Relaxed crystal structures

YbCu4In (F-43m), relaxed in r2SCAN:
{"group": "F-43m", "cell": {"a": 7.155}, "sites": [["Yb", "4a", 0, 0, 0], ["Cu", "16e", 0.6245, 0.6245, 0.6245], ["In", "4c", 0.25, 0.25, 0.25]]}

YbCu5 (P6/mmm), relaxed in BEEF-vdW:
{"group": "P6/mmm", "cell": {"a": 5.138, "c": 4.115}, "sites": [["Yb", "1a", 0, 0, 0], ["Cu", "2c", "1/3", "2/3", 0], ["Cu", "3g", 0.5, 0, 0.5]]}

Pd4Cu3In (Im-3m), relaxed in r2SCAN:
{"group": "Im-3m", "cell": {"a": 6.112}, "sites": [["In", "2a", 0, 0, 0], ["Cu", "6b", 0, 0.5, 0.5], ["Pd", "8c", 0.25, 0.25, 0.25]]}

Pd4Cu3In (P4/mmm), relaxed in r2SCAN:
{"group": "P4/mmm", "cell": {"a": 4.152, "c": 6.591}, "sites": [["In", "1a", 0, 0, 0], ["Cu", "1c", 0.5, 0.5, 0], ["Cu", "1b", 0, 0, 0.5], ["Cu", "1d", 0.5, 0.5, 0.5], ["Pd", "4i", 0, 0.5, 0.2634]]}

Pt4Cu3In (Im-3m), relaxed in r2SCAN:
{"group": "Im-3m", "cell": {"a": 6.137}, "sites": [["In", "2a", 0, 0, 0], ["Cu", "6b", 0, 0.5, 0.5], ["Pt", "8c", 0.25, 0.25, 0.25]]}

Pd4Cu3In (I4/mmm), relaxed in r2SCAN:
{"group": "I4/mmm", "cell": {"a": 4.164, "c": 13.103}, "sites": [["In", "2a", 0, 0, 0], ["Cu", "2b", 0, 0, 0.5], ["Cu", "4e", 0, 0, 0.2513], ["Pd", "8g", 0, 0.5, 0.1317]]}

Pd4Cu3In (P4/nmm), relaxed in r2SCAN:
{"group": "P4/nmm", "origin": 1, "cell": {"a": 4.095, "c": 13.501}, "sites": [["Pd", "2a", 0, 0, 0], ["In", "2c", 0, 0.5, 0.1413], ["Pd", "2c", 0, 0.5, 0.8598], ["Pd", "4f", 0, 0, 0.2827], ["Cu", "2c", 0, 0.5, 0.3997], ["Cu", "2c", 0, 0.5, 0.6004], ["Cu", "2b", 0, 0, 0.5]]}

Pd5Cu4In (Cmmm), relaxed in r2SCAN:
{"group": "Cmmm", "cell": {"a": 4.079, "b": 16.747, "c": 4.09}, "sites": [["In", "2a", 0, 0, 0], ["Pd", "2c", 0.5, 0, 0.5], ["Pd", "4i", 0, 0.3849, 0], ["Pd", "4j", 0, 0.1146, 0.5], ["Cu", "4i", 0, 0.21, 0], ["Cu", "4j", 0, 0.2901, 0.5]]}
